Relaxed structures from a DFT study of GaEt3 adsorbed on bare CoSi2(111), ending in a Si-Co-Si trilayer

They can include metastable forms and reference structures, such as a clean host or a free molecule. Learned potentials proposed many of the starting structures, and made any amorphous part.

A slab (C6Co27GaH15Si54), relaxed in r2SCAN+rVV10 with the first 27 atoms held:
103
Lattice="11.2586 0 0 -5.6293 9.7502 0 0 0 29" pbc="T T F"
Si 0 0 5
Si 3.753 0 5
Si 7.506 0 5
Si -1.876 3.25 5
Si 1.876 3.25 5
Si 5.629 3.25 5
Si -3.753 6.5 5
Si 0 6.5 5
Si 3.753 6.5 5
Co 0 2.167 5.766
Co 3.753 2.167 5.766
Co 7.506 2.167 5.766
Co -1.876 5.417 5.766
Co 1.876 5.417 5.766
Co 5.629 5.417 5.766
Co -3.753 8.667 5.766
Co 0 8.667 5.766
Co 3.753 8.667 5.766
Si 1.876 1.083 6.532
Si 5.629 1.083 6.532
Si 9.382 1.083 6.532
Si 0 4.333 6.532
Si 3.753 4.333 6.532
Si 7.506 4.333 6.532
Si -1.876 7.583 6.532
Si 1.876 7.583 6.532
Si 5.629 7.583 6.532
Si 0.006 2.164 8.043
Si 3.759 2.164 8.04
Si 7.51 2.163 8.04
Si -1.872 5.413 8.044
Si 1.883 5.412 8.044
Si 5.636 5.413 8.04
Si -3.747 8.662 8.043
Si 0.005 8.665 8.044
Si 3.757 8.664 8.043
Co 1.883 1.079 8.842
Co 5.633 1.083 8.841
Co 9.388 1.082 8.842
Co 0.005 4.331 8.844
Co 3.761 4.33 8.841
Co 7.509 4.327 8.841
Co -1.87 7.58 8.844
Co 1.881 7.579 8.844
Co 5.633 7.58 8.842
Si -1.872 3.248 9.633
Si 1.883 3.248 9.623
Si 5.635 3.247 9.64
Si -3.747 6.495 9.625
Si 0.005 6.497 9.647
Si 3.757 6.496 9.632
Si -5.624 9.747 9.63
Si -1.869 9.747 9.633
Si 1.879 9.748 9.623
Si 1.892 1.077 11.137
Si 5.64 1.083 11.136
Si 9.391 1.081 11.137
Si 0.011 4.331 11.14
Si 3.77 4.324 11.136
Si 7.512 4.323 11.136
Si -1.862 7.575 11.141
Si 1.884 7.575 11.14
Si 5.638 7.573 11.137
Co -1.868 3.249 11.928
Co 1.888 3.248 11.912
Co 5.639 3.244 11.939
Co -3.742 6.491 11.914
Co 3.759 6.49 11.927
Co -5.62 9.744 11.925
Co -1.862 9.744 11.928
Co 1.882 9.744 11.913
Co 0.01 6.494 11.956
Si 0.008 2.163 12.573
Si 3.755 2.162 12.593
Si 7.515 2.16 12.593
Si -1.864 5.416 12.588
Si 1.878 5.416 12.588
Si 5.637 5.416 12.593
Si -3.747 8.662 12.575
Si 0.006 8.656 12.588
Si 3.759 8.664 12.573
H 0.084 3.915 14.647
H -2.256 7.72 14.646
H 2.212 7.846 14.642
Ga 0.016 6.493 15.008
H 2.509 4.486 15.272
H -2.965 5.334 15.282
H 0.503 9.654 15.278
C 0.336 4.565 15.491
C -1.815 7.18 15.491
C 1.526 7.735 15.488
C 1.734 4.259 16.012
C -2.775 6.122 16.018
C 1.092 9.097 16.014
H 1.848 3.203 16.276
H -0.415 4.353 16.26
H -3.748 6.551 16.283
H 2.09 7.189 16.254
H -1.622 7.94 16.257
H 1.95 9.725 16.275
H 1.97 4.844 16.904
H -2.384 5.63 16.912
H 0.473 9.005 16.91

A slab (C6Co27GaH15Si54), relaxed in r2SCAN+rVV10 with the first 27 atoms held:
103
Lattice="11.2586 0 0 -5.6293 9.7502 0 0 0 29" pbc="T T F"
Si 0 0 5
Si 3.753 0 5
Si 7.506 0 5
Si -1.876 3.25 5
Si 1.876 3.25 5
Si 5.629 3.25 5
Si -3.753 6.5 5
Si 0 6.5 5
Si 3.753 6.5 5
Co 0 2.167 5.766
Co 3.753 2.167 5.766
Co 7.506 2.167 5.766
Co -1.876 5.417 5.766
Co 1.876 5.417 5.766
Co 5.629 5.417 5.766
Co -3.753 8.667 5.766
Co 0 8.667 5.766
Co 3.753 8.667 5.766
Si 1.876 1.083 6.532
Si 5.629 1.083 6.532
Si 9.382 1.083 6.532
Si 0 4.333 6.532
Si 3.753 4.333 6.532
Si 7.506 4.333 6.532
Si -1.876 7.583 6.532
Si 1.876 7.583 6.532
Si 5.629 7.583 6.532
Si 0.005 2.162 8.043
Si 3.759 2.16 8.04
Si 7.511 2.16 8.043
Si -1.87 5.412 8.043
Si 1.879 5.415 8.043
Si 5.635 5.414 8.045
Si -3.747 8.664 8.041
Si 0.006 8.663 8.039
Si 3.756 8.665 8.042
Co 1.884 1.078 8.841
Co 5.634 1.075 8.841
Co 9.386 1.079 8.844
Co 0.004 4.329 8.845
Co 3.756 4.33 8.841
Co 7.512 4.328 8.844
Co -1.869 7.579 8.842
Co 1.88 7.583 8.844
Co 5.634 7.583 8.842
Si 0.005 0 9.633
Si -1.871 3.243 9.648
Si 1.879 3.245 9.628
Si 5.634 3.244 9.623
Si -3.747 6.497 9.62
Si 0.005 6.496 9.632
Si 3.756 6.498 9.629
Si -1.871 9.746 9.635
Si 1.881 9.748 9.642
Si 1.892 1.073 11.134
Si 5.637 1.07 11.134
Si 9.39 1.08 11.141
Si 0.004 4.327 11.141
Si 3.761 4.323 11.136
Si 7.521 4.323 11.142
Si -1.863 7.582 11.138
Si 1.883 7.582 11.139
Si 5.644 7.58 11.137
Co 1.883 3.243 11.921
Co 5.639 3.239 11.913
Co -3.734 6.493 11.911
Co 0.002 6.495 11.926
Co 3.762 6.496 11.922
Co -5.623 9.748 11.929
Co -1.866 9.743 11.932
Co 1.886 9.749 11.943
Co -1.869 3.237 11.958
Si 0.011 2.165 12.575
Si 3.758 2.166 12.587
Si 7.508 2.166 12.595
Si -1.866 5.39 12.612
Si 1.882 5.415 12.573
Si 5.635 5.413 12.559
Si -3.75 8.664 12.583
Si 0.009 8.662 12.598
Si 3.759 8.659 12.583
H 9.335 0.943 14.606
H 6.898 4.438 14.66
Ga -1.905 3.567 14.84
H 0.6 4.285 14.869
H -3.03 6.538 15.195
H -0.405 5.658 15.336
C 9.55 1.628 15.428
C 7.649 4.453 15.457
C -0.263 4.584 15.472
H -0.652 1.498 15.683
C 7.855 5.87 15.977
H 7.258 3.804 16.248
H 7.594 1.39 16.342
H 6.921 6.305 16.35
C 8.649 1.329 16.617
H -2.682 5.903 16.797
C -0.051 4.24 16.943
H 8.826 0.319 17.005
H 0.138 3.175 17.089
H 8.811 2.025 17.445
H 0.805 4.781 17.359
H -0.92 4.503 17.553

A slab (C6Co27GaH15Si54), relaxed in r2SCAN+rVV10 with the first 27 atoms held:
103
Lattice="11.2586 0 0 -5.6293 9.7502 0 0 0 29" pbc="T T F"
Si 0 0 5
Si 3.753 0 5
Si 7.506 0 5
Si -1.876 3.25 5
Si 1.876 3.25 5
Si 5.629 3.25 5
Si -3.753 6.5 5
Si 0 6.5 5
Si 3.753 6.5 5
Co 0 2.167 5.766
Co 3.753 2.167 5.766
Co 7.506 2.167 5.766
Co -1.876 5.417 5.766
Co 1.876 5.417 5.766
Co 5.629 5.417 5.766
Co -3.753 8.667 5.766
Co 0 8.667 5.766
Co 3.753 8.667 5.766
Si 1.876 1.083 6.532
Si 5.629 1.083 6.532
Si 9.382 1.083 6.532
Si 0 4.333 6.532
Si 3.753 4.333 6.532
Si 7.506 4.333 6.532
Si -1.876 7.583 6.532
Si 1.876 7.583 6.532
Si 5.629 7.583 6.532
Si 0.005 2.164 8.039
Si 3.756 2.166 8.043
Si 7.512 2.165 8.042
Si -1.872 5.412 8.043
Si 1.882 5.413 8.042
Si 5.634 5.414 8.039
Si -3.749 8.665 8.042
Si 0.004 8.664 8.042
Si 3.76 8.665 8.043
Co 1.879 1.082 8.841
Co 5.633 1.082 8.845
Co 9.389 1.082 8.841
Co 0.005 4.328 8.841
Co 3.759 4.332 8.844
Co 7.509 4.33 8.844
Co -1.873 7.58 8.845
Co 1.883 7.581 8.845
Co 5.635 7.579 8.844
Si 3.754 -0.001 9.624
Si 7.513 -0.001 9.624
Si -1.872 3.248 9.634
Si 1.882 3.248 9.634
Si 5.633 3.248 9.633
Si -3.748 6.497 9.633
Si 0.004 6.494 9.625
Si 3.758 6.498 9.633
Si -5.625 9.747 9.634
Si 1.882 1.079 11.134
Si 5.638 1.074 11.144
Si 9.396 1.082 11.134
Si 0.012 4.324 11.134
Si 3.762 4.33 11.137
Si 7.515 4.326 11.137
Si -1.862 7.579 11.144
Si 1.884 7.581 11.144
Si 5.642 7.578 11.137
Co 0.009 -0.001 11.932
Co 7.518 0 11.912
Co -1.864 3.244 11.932
Co 1.881 3.244 11.932
Co 5.637 3.244 11.93
Co -3.742 6.495 11.93
Co 0.011 6.49 11.913
Co 3.761 6.497 11.929
Co -1.874 9.746 11.912
Si 0.006 2.164 12.602
Si 3.752 2.168 12.565
Si 7.516 2.168 12.58
Si -1.872 5.406 12.565
Si 1.883 5.408 12.579
Si 5.635 5.414 12.584
Si -3.753 8.666 12.579
Si 0.006 8.664 12.607
Si 3.766 8.667 12.564
H 5.47 1.4 14.891
H -2.071 7.249 14.899
H 2.268 7.551 14.882
H -0.184 5.509 15.149
H 8.454 0.303 15.16
H 3.024 0.63 15.154
Ga 0.015 8.646 15.469
C 5.119 0.8 15.738
C -1.371 7.241 15.743
C 1.925 8.15 15.734
C 3.629 1.011 15.983
C -0.812 5.843 15.982
C 2.855 9.333 15.985
H 3.373 2.07 16.106
H -1.601 5.094 16.109
H 3.9 9.025 16.104
H 5.704 1.147 16.6
H 1.938 7.464 16.591
H -1.959 7.572 16.608
H 8.204 0.129 16.889
H 3.292 0.491 16.884
H -0.187 5.809 16.878

A slab (C6Co27GaH15Si54), relaxed in r2SCAN+rVV10 with the first 27 atoms held:
103
Lattice="11.2586 0 0 -5.6293 9.7502 0 0 0 29" pbc="T T F"
Si 0 0 5
Si 3.753 0 5
Si 7.506 0 5
Si -1.876 3.25 5
Si 1.876 3.25 5
Si 5.629 3.25 5
Si -3.753 6.5 5
Si 0 6.5 5
Si 3.753 6.5 5
Co 0 2.167 5.766
Co 3.753 2.167 5.766
Co 7.506 2.167 5.766
Co -1.876 5.417 5.766
Co 1.876 5.417 5.766
Co 5.629 5.417 5.766
Co -3.753 8.667 5.766
Co 0 8.667 5.766
Co 3.753 8.667 5.766
Si 1.876 1.083 6.532
Si 5.629 1.083 6.532
Si 9.382 1.083 6.532
Si 0 4.333 6.532
Si 3.753 4.333 6.532
Si 7.506 4.333 6.532
Si -1.876 7.583 6.532
Si 1.876 7.583 6.532
Si 5.629 7.583 6.532
Si 0.003 2.159 8.041
Si 3.759 2.158 8.035
Si 7.504 2.155 8.036
Si -1.87 5.404 8.047
Si 1.88 5.401 8.043
Si 5.628 5.399 8.047
Si -3.749 8.685 8.037
Si -0.001 8.667 8.039
Si 3.759 8.665 8.04
Co 1.883 1.098 8.842
Co 5.633 1.074 8.846
Co 9.381 1.077 8.838
Co 7.51 4.316 8.841
Co -1.883 7.588 8.83
Co 1.881 7.577 8.842
Co 5.642 7.582 8.824
Co 0.014 4.318 8.87
Co 3.746 4.316 8.872
Si 0.007 0.001 9.61
Si 3.752 0 9.636
Si 5.632 3.237 9.633
Si 9.388 3.237 9.636
Si -0.002 6.501 9.559
Si 3.761 6.498 9.567
Si 7.509 6.488 9.607
Si 1.879 9.742 9.631
Si 1.879 3.245 9.694
Si 1.885 1.079 11.122
Si 5.644 1.056 11.133
Si 9.372 1.057 11.123
Si 7.515 4.303 11.131
Si -1.892 7.588 11.114
Si 5.655 7.581 11.109
Si 0.035 4.304 11.185
Si 3.734 4.298 11.189
Si 1.884 7.554 11.151
Co -0.023 6.491 11.815
Co 3.78 6.487 11.829
Co 5.634 3.221 11.927
Co 9.394 3.219 11.938
Co 7.511 6.488 11.901
Co -5.615 9.743 11.9
Co -1.887 9.741 11.943
Co 1.88 9.717 11.936
Co 1.879 3.217 12.072
Si -1.892 5.397 12.519
Si 5.649 5.406 12.513
Si -0.017 8.659 12.54
Si 3.781 8.659 12.529
Si -0.014 2.128 12.562
Si 3.78 2.127 12.577
Si 7.512 2.144 12.59
Si -3.757 8.647 12.565
Si 1.872 5.448 12.671
Ga 1.88 2.63 14.492
C 1.85 5.951 14.524
H 1.986 7.037 14.542
H 2.75 5.519 14.969
H -0.239 6.205 15.048
H -0.615 1.8 15.111
H 0.265 4.533 15.102
H -4.988 9.392 15.123
H 5.175 2.756 15.212
H 4.642 4.42 15.157
C 0.6 5.557 15.308
C 0.382 1.754 15.559
C 4.588 3.503 15.75
C 0.716 0.324 15.973
C 3.159 3.046 15.975
H 1.726 0.234 16.38
H 0.359 2.412 16.436
H 0.771 5.632 16.385
H 3.138 2.125 16.568
H 2.595 3.783 16.559
H 5.097 3.699 16.699
H -5.608 9.715 16.738

A slab (C6Co27GaH15Si54), relaxed in r2SCAN+rVV10 with the first 27 atoms held:
103
Lattice="11.2586 0 0 -5.6293 9.7502 0 0 0 29" pbc="T T F"
Si 0 0 5
Si 3.753 0 5
Si 7.506 0 5
Si -1.876 3.25 5
Si 1.876 3.25 5
Si 5.629 3.25 5
Si -3.753 6.5 5
Si 0 6.5 5
Si 3.753 6.5 5
Co 0 2.167 5.766
Co 3.753 2.167 5.766
Co 7.506 2.167 5.766
Co -1.876 5.417 5.766
Co 1.876 5.417 5.766
Co 5.629 5.417 5.766
Co -3.753 8.667 5.766
Co 0 8.667 5.766
Co 3.753 8.667 5.766
Si 1.876 1.083 6.532
Si 5.629 1.083 6.532
Si 9.382 1.083 6.532
Si 0 4.333 6.532
Si 3.753 4.333 6.532
Si 7.506 4.333 6.532
Si -1.876 7.583 6.532
Si 1.876 7.583 6.532
Si 5.629 7.583 6.532
Si -0.001 2.171 8.045
Si 3.756 2.16 8.04
Si 7.502 2.166 8.036
Si -1.878 5.414 8.039
Si 1.87 5.419 8.042
Si 5.636 5.414 8.04
Si -3.735 8.651 8.038
Si -0.002 8.666 8.037
Si 3.746 8.666 8.047
Co 1.881 1.066 8.83
Co 5.627 1.084 8.842
Co 9.379 1.089 8.839
Co 3.754 4.333 8.845
Co 7.506 4.327 8.842
Co -1.86 7.57 8.842
Co 5.64 7.582 8.829
Co -0.002 4.342 8.867
Co 1.865 7.577 8.868
Si 7.503 0.002 9.622
Si 1.879 3.24 9.558
Si 5.631 3.25 9.63
Si -1.878 3.253 9.644
Si -3.744 6.494 9.624
Si 3.759 6.5 9.577
Si -1.871 9.738 9.631
Si 5.625 9.747 9.608
Si 0.004 6.495 9.687
Si 1.88 1.044 11.114
Si 5.625 1.096 11.127
Si 9.378 1.09 11.127
Si 7.496 4.324 11.13
Si -1.87 7.569 11.122
Si 5.651 7.583 11.115
Si 3.741 4.337 11.155
Si 0.001 4.364 11.182
Si 1.854 7.567 11.184
Co 1.864 3.215 11.812
Co 3.763 6.514 11.844
Co 7.502 0.01 11.911
Co 5.613 3.254 11.933
Co 9.374 3.259 11.948
Co -3.739 6.498 11.921
Co -1.884 9.728 11.934
Co 5.63 9.74 11.903
Co -0.014 6.508 12.056
Si -0.018 2.146 12.518
Si 3.745 2.144 12.53
Si 5.642 5.43 12.54
Si 0.001 8.716 12.534
Si 3.755 8.68 12.526
Si 7.496 2.169 12.589
Si -1.89 5.409 12.585
Si -3.768 8.659 12.576
Si 1.9 5.383 12.676
H 3.275 4.524 14.513
C 2.319 5.057 14.524
Ga -0.415 7.072 14.513
H 1.212 3.244 14.967
H 2.511 6.032 14.976
H -2.832 6.207 15.075
H 1.905 8.093 15.102
H 0.271 4.695 15.239
C 1.281 4.274 15.32
C -2.027 6.691 15.63
C 0.953 8.018 15.635
H -2.949 8.664 15.556
H 0.566 9.043 15.68
C -2.53 7.974 16.293
H 1.538 4.252 16.382
H -1.688 5.974 16.387
H -1.734 8.51 16.815
H 1.589 6.468 17.033
C 1.125 7.455 17.042
H -3.315 7.761 17.024
H 0.17 7.357 17.562
H 1.761 8.103 17.654

A slab (C6Co27GaH15Si54), relaxed in r2SCAN+rVV10 with the first 27 atoms held:
103
Lattice="11.2586 0 0 -5.6293 9.7502 0 0 0 29" pbc="T T F"
Si 0 0 5
Si 3.753 0 5
Si 7.506 0 5
Si -1.876 3.25 5
Si 1.876 3.25 5
Si 5.629 3.25 5
Si -3.753 6.5 5
Si 0 6.5 5
Si 3.753 6.5 5
Co 0 2.167 5.766
Co 3.753 2.167 5.766
Co 7.506 2.167 5.766
Co -1.876 5.417 5.766
Co 1.876 5.417 5.766
Co 5.629 5.417 5.766
Co -3.753 8.667 5.766
Co 0 8.667 5.766
Co 3.753 8.667 5.766
Si 1.876 1.083 6.532
Si 5.629 1.083 6.532
Si 9.382 1.083 6.532
Si 0 4.333 6.532
Si 3.753 4.333 6.532
Si 7.506 4.333 6.532
Si -1.876 7.583 6.532
Si 1.876 7.583 6.532
Si 5.629 7.583 6.532
Si 0 2.179 8.034
Si 3.75 2.166 8.041
Si 7.517 2.169 8.042
Si -1.871 5.411 8.039
Si 1.876 5.41 8.037
Si 5.633 5.41 8.038
Si -3.744 8.659 8.044
Si 0.004 8.654 8.045
Si 3.757 8.655 8.047
Co 1.867 1.087 8.831
Co 5.636 1.079 8.846
Co 9.394 1.083 8.832
Co 0.003 4.339 8.837
Co 3.754 4.326 8.84
Co 7.51 4.333 8.842
Co 5.643 7.573 8.842
Co -1.864 7.572 8.866
Co 1.873 7.572 8.864
Si 3.75 0.002 9.554
Si -1.871 3.25 9.625
Si 1.875 3.25 9.634
Si 5.636 3.249 9.617
Si -3.743 6.493 9.649
Si 3.761 6.494 9.614
Si 1.886 9.749 9.582
Si 5.631 9.741 9.62
Si 0.004 6.493 9.671
Si 1.853 1.091 11.117
Si 9.403 1.083 11.12
Si 0.001 4.315 11.112
Si 3.773 4.316 11.122
Si 7.509 4.323 11.13
Si 5.652 7.571 11.133
Si 5.64 1.065 11.163
Si -1.832 7.557 11.182
Si 1.863 7.564 11.18
Co 3.733 0 11.809
Co -1.864 3.245 11.922
Co 1.865 3.245 11.943
Co 5.636 3.236 11.916
Co 3.773 6.487 11.899
Co -5.625 9.747 11.92
Co 1.892 9.741 11.853
Co -3.733 6.486 11.956
Co 0.013 6.454 12.021
Si 3.741 2.166 12.507
Si 7.528 2.162 12.538
Si 1.93 5.393 12.513
Si -3.762 8.664 12.538
Si 3.767 8.658 12.532
Si -0.005 2.153 12.595
Si -1.877 5.393 12.568
Si 5.635 5.41 12.583
Si -0.019 8.687 12.671
Ga 0.37 5.771 14.495
C -0.124 8.857 14.584
H 5.926 1.225 14.863
H -0.908 8.145 14.88
H 0.832 8.469 14.945
H 4.22 0.806 15.015
H -1.465 4.051 15.125
H 3.298 4.657 15.146
H 2.564 7.051 15.146
C 5.234 0.461 15.225
H -2.637 6.285 15.411
C 1.946 6.294 15.635
C -0.983 4.877 15.653
C 2.784 5.076 16.015
C -2.024 5.849 16.206
H 5.35 0.396 16.309
H 2.175 4.277 16.447
H -0.392 4.447 16.469
H 1.493 6.745 16.526
H 3.55 5.336 16.752
H -1.562 6.674 16.756
H -2.708 5.345 16.896

A slab (C6Co27GaH15Si54), relaxed in r2SCAN+rVV10 with the first 27 atoms held:
103
Lattice="11.2586 0 0 -5.6293 9.7502 0 0 0 29" pbc="T T F"
Si 0 0 5
Si 3.753 0 5
Si 7.506 0 5
Si -1.876 3.25 5
Si 1.876 3.25 5
Si 5.629 3.25 5
Si -3.753 6.5 5
Si 0 6.5 5
Si 3.753 6.5 5
Co 0 2.167 5.766
Co 3.753 2.167 5.766
Co 7.506 2.167 5.766
Co -1.876 5.417 5.766
Co 1.876 5.417 5.766
Co 5.629 5.417 5.766
Co -3.753 8.667 5.766
Co 0 8.667 5.766
Co 3.753 8.667 5.766
Si 1.876 1.083 6.532
Si 5.629 1.083 6.532
Si 9.382 1.083 6.532
Si 0 4.333 6.532
Si 3.753 4.333 6.532
Si 7.506 4.333 6.532
Si -1.876 7.583 6.532
Si 1.876 7.583 6.532
Si 5.629 7.583 6.532
Si 0.001 2.163 8.025
Si 3.746 2.169 8.041
Si 7.519 2.175 8.044
Si -1.877 5.406 8.037
Si 1.874 5.401 8.047
Si 5.641 5.414 8.041
Si -3.758 8.667 8.041
Si -0.001 8.665 8.038
Si 3.769 8.673 8.046
Co 1.865 1.087 8.833
Co 5.63 1.086 8.845
Co 9.4 1.094 8.84
Co -0.007 4.31 8.842
Co 3.761 4.331 8.843
Co 1.882 7.581 8.846
Co 7.516 4.335 8.859
Co -1.879 7.577 8.852
Co 5.637 7.578 8.851
Si 3.745 0.002 9.566
Si 7.518 0.006 9.563
Si 1.883 3.248 9.623
Si 5.637 3.255 9.632
Si 0.002 6.486 9.555
Si 3.762 6.496 9.631
Si -5.626 9.745 9.639
Si 9.379 3.244 9.667
Si 7.506 6.496 9.655
Si 1.864 1.082 11.117
Si 9.417 1.101 11.127
Si -0.006 4.284 11.124
Si 3.764 4.33 11.133
Si 7.527 4.333 11.147
Si 5.64 7.58 11.143
Si 5.625 1.074 11.154
Si -1.87 7.587 11.162
Si 1.878 7.581 11.16
Co 3.735 0.01 11.831
Co 7.532 0.01 11.825
Co 0 6.454 11.807
Co 0.003 0.004 11.944
Co 1.872 3.24 11.919
Co 5.639 3.254 11.934
Co 3.762 6.501 11.932
Co 9.383 3.234 12.027
Co -3.743 6.497 11.966
Si 7.485 2.142 12.505
Si 3.752 2.168 12.537
Si 1.889 5.409 12.502
Si 3.755 8.669 12.548
Si 0.03 2.144 12.626
Si -1.875 5.422 12.568
Si 5.625 5.419 12.588
Si -3.755 8.676 12.562
Si 0.005 8.657 12.588
Ga -1.391 3.512 14.488
C -0.013 8.487 14.492
H -0.813 7.775 14.722
H 0.933 7.995 14.747
H 0.496 5.249 14.865
H 6.184 0.778 15.005
H 4.453 0.464 15.108
C 5.439 0.029 15.281
H 8.512 1.52 15.268
H 7.538 2.975 15.292
H 1.67 3.106 15.372
C 0.009 4.502 15.498
C 8.512 2.568 15.593
C 1.047 3.579 16.136
H -0.541 5.056 16.268
H -0.089 9.588 16.353
H 0.586 2.779 16.719
H 1.711 4.13 16.809
C 8.698 2.675 17.103
H 9.634 2.217 17.428
H 8.713 3.715 17.435
H 7.889 2.174 17.643

A slab (C6Co27GaH15Si54), relaxed in r2SCAN+rVV10 with the first 27 atoms held:
103
Lattice="11.2586 0 0 -5.6293 9.7502 0 0 0 29" pbc="T T F"
Si 0 0 5
Si 3.753 0 5
Si 7.506 0 5
Si -1.876 3.25 5
Si 1.876 3.25 5
Si 5.629 3.25 5
Si -3.753 6.5 5
Si 0 6.5 5
Si 3.753 6.5 5
Co 0 2.167 5.766
Co 3.753 2.167 5.766
Co 7.506 2.167 5.766
Co -1.876 5.417 5.766
Co 1.876 5.417 5.766
Co 5.629 5.417 5.766
Co -3.753 8.667 5.766
Co 0 8.667 5.766
Co 3.753 8.667 5.766
Si 1.876 1.083 6.532
Si 5.629 1.083 6.532
Si 9.382 1.083 6.532
Si 0 4.333 6.532
Si 3.753 4.333 6.532
Si 7.506 4.333 6.532
Si -1.876 7.583 6.532
Si 1.876 7.583 6.532
Si 5.629 7.583 6.532
Si 0.001 2.175 8.046
Si 3.756 2.151 8.035
Si 7.499 2.159 8.039
Si -1.876 5.422 8.035
Si 1.873 5.42 8.041
Si 5.642 5.419 8.037
Si -3.719 8.649 8.04
Si -0.001 8.668 8.03
Si 3.738 8.664 8.044
Co 1.886 1.062 8.832
Co 9.38 1.082 8.84
Co 3.756 4.331 8.838
Co 7.508 4.329 8.834
Co 5.644 7.589 8.817
Co 5.624 1.075 8.851
Co -0.002 4.356 8.869
Co -1.842 7.573 8.874
Co 1.854 7.577 8.876
Si 0.003 -0.001 9.62
Si 7.507 0.002 9.636
Si -1.875 3.248 9.632
Si 1.879 3.238 9.56
Si 5.645 3.24 9.62
Si -3.741 6.499 9.62
Si 3.764 6.506 9.562
Si 0.003 6.5 9.722
Si -1.872 9.738 9.664
Si 1.893 1.059 11.115
Si 5.625 1.075 11.133
Si 9.387 1.08 11.13
Si 3.809 4.311 11.126
Si 7.507 4.323 11.115
Si 5.638 7.583 11.099
Si 0.019 4.352 11.16
Si -1.847 7.575 11.168
Si 1.871 7.557 11.172
Co 1.903 3.234 11.824
Co 3.774 6.484 11.835
Co 5.652 3.229 11.926
Co -1.849 3.253 11.931
Co -3.752 6.51 11.912
Co -5.618 9.748 11.922
Co 1.879 9.736 11.934
Co -1.896 9.733 12.018
Co -0.02 6.508 12.148
Si 0.019 2.156 12.536
Si 1.954 5.369 12.549
Si 3.779 8.658 12.533
Si 3.752 2.193 12.56
Si 7.544 2.166 12.561
Si -1.976 5.374 12.562
Si 5.645 5.415 12.556
Si -3.795 8.646 12.554
Si 0.002 8.744 12.6
H 0.005 6.363 13.928
C 1.005 5.817 14.136
Ga 4.11 0.375 14.474
H 0.636 4.873 14.549
H 2.061 7.622 14.732
H 6.462 1.403 14.917
H -2.357 7.223 15.09
C 1.737 6.673 15.162
H -3.846 9.259 15.302
C 5.577 1.213 15.529
H 4.919 3.282 15.488
H 2.628 6.155 15.522
C -2.828 9.265 15.699
H 1.093 6.891 16.018
C -2.347 7.842 15.992
C 5.103 2.49 16.219
H 5.858 0.454 16.27
H -1.326 7.834 16.387
H 2.785 0.108 16.62
H -2.98 7.339 16.73
H 4.175 2.336 16.777
H 5.848 2.864 16.928

A slab (C6Co27GaH15Si54), relaxed in rev-vdW-DF2 with the first 27 atoms held:
103
Lattice="11.3464 0 0 -5.6732 9.8263 0 0 0 29.2262" pbc="T T F"
Si 0 0 5.039
Si 3.782 0 5.039
Si 7.564 0 5.039
Si -1.891 3.275 5.039
Si 1.891 3.275 5.039
Si 5.673 3.275 5.039
Si -3.782 6.551 5.039
Si 0 6.551 5.039
Si 3.782 6.551 5.039
Co 0 2.184 5.811
Co 3.782 2.184 5.811
Co 7.565 2.184 5.811
Co -1.891 5.459 5.811
Co 1.891 5.459 5.811
Co 5.673 5.459 5.811
Co -3.782 8.735 5.811
Co 0 8.735 5.811
Co 3.782 8.735 5.811
Si 1.891 1.091 6.583
Si 5.673 1.091 6.583
Si 9.455 1.091 6.583
Si 0 4.367 6.583
Si 3.782 4.367 6.583
Si 7.564 4.367 6.583
Si -1.891 7.642 6.583
Si 1.891 7.642 6.583
Si 5.673 7.642 6.583
Si 0.006 2.182 8.105
Si 3.787 2.181 8.101
Si 7.568 2.18 8.101
Si -1.888 5.455 8.105
Si 1.897 5.455 8.105
Si 5.679 5.456 8.101
Si -3.777 8.729 8.104
Si 0.005 8.733 8.105
Si 3.785 8.732 8.105
Co 1.897 1.087 8.915
Co 5.676 1.092 8.914
Co 9.461 1.09 8.915
Co 0.004 4.366 8.916
Co 3.791 4.364 8.914
Co 7.568 4.361 8.914
Co -1.884 7.639 8.917
Co 1.894 7.638 8.916
Co 5.677 7.639 8.915
Si -1.887 3.274 9.725
Si 1.897 3.273 9.715
Si 5.678 3.272 9.731
Si -3.777 6.546 9.716
Si 0.005 6.548 9.739
Si 3.786 6.547 9.724
Si -5.668 9.823 9.724
Si -1.885 9.823 9.725
Si 1.894 9.824 9.715
Si 1.905 1.085 11.231
Si 5.682 1.092 11.229
Si 9.464 1.089 11.231
Si 0.01 4.364 11.234
Si 3.799 4.359 11.23
Si 7.57 4.357 11.23
Si -1.878 7.635 11.235
Si 1.898 7.635 11.234
Si 5.682 7.633 11.231
Co -1.883 3.274 12.037
Co 1.902 3.273 12.02
Co 5.682 3.27 12.048
Co -3.772 6.542 12.022
Co 3.788 6.542 12.036
Co -5.664 9.821 12.036
Co -1.879 9.82 12.038
Co 1.896 9.821 12.021
Co 0.009 6.546 12.065
Si 0.008 2.181 12.719
Si 3.784 2.18 12.735
Si 7.572 2.177 12.735
Si -1.881 5.456 12.727
Si 1.894 5.458 12.727
Si 5.68 5.459 12.736
Si -3.776 8.729 12.72
Si 0.005 8.727 12.727
Si 3.786 8.732 12.718
H 0.123 3.946 14.802
H -2.271 7.745 14.804
H 2.211 7.93 14.791
Ga 0.026 6.538 15.195
H 2.567 4.527 15.374
H -2.981 5.336 15.388
H 0.479 9.742 15.392
C 1.525 7.828 15.65
C 0.391 4.594 15.654
C -1.84 7.193 15.656
C 1.808 4.301 16.142
C -2.798 6.112 16.152
C 1.067 9.196 16.151
H 7.595 0.016 16.417
H 1.936 3.24 16.415
H -0.347 4.369 16.445
H 7.564 6.53 16.424
H 2.101 7.301 16.431
H -1.665 7.947 16.444
H 2.066 4.9 17.029
H -2.405 5.595 17.041
H 0.431 9.112 17.045
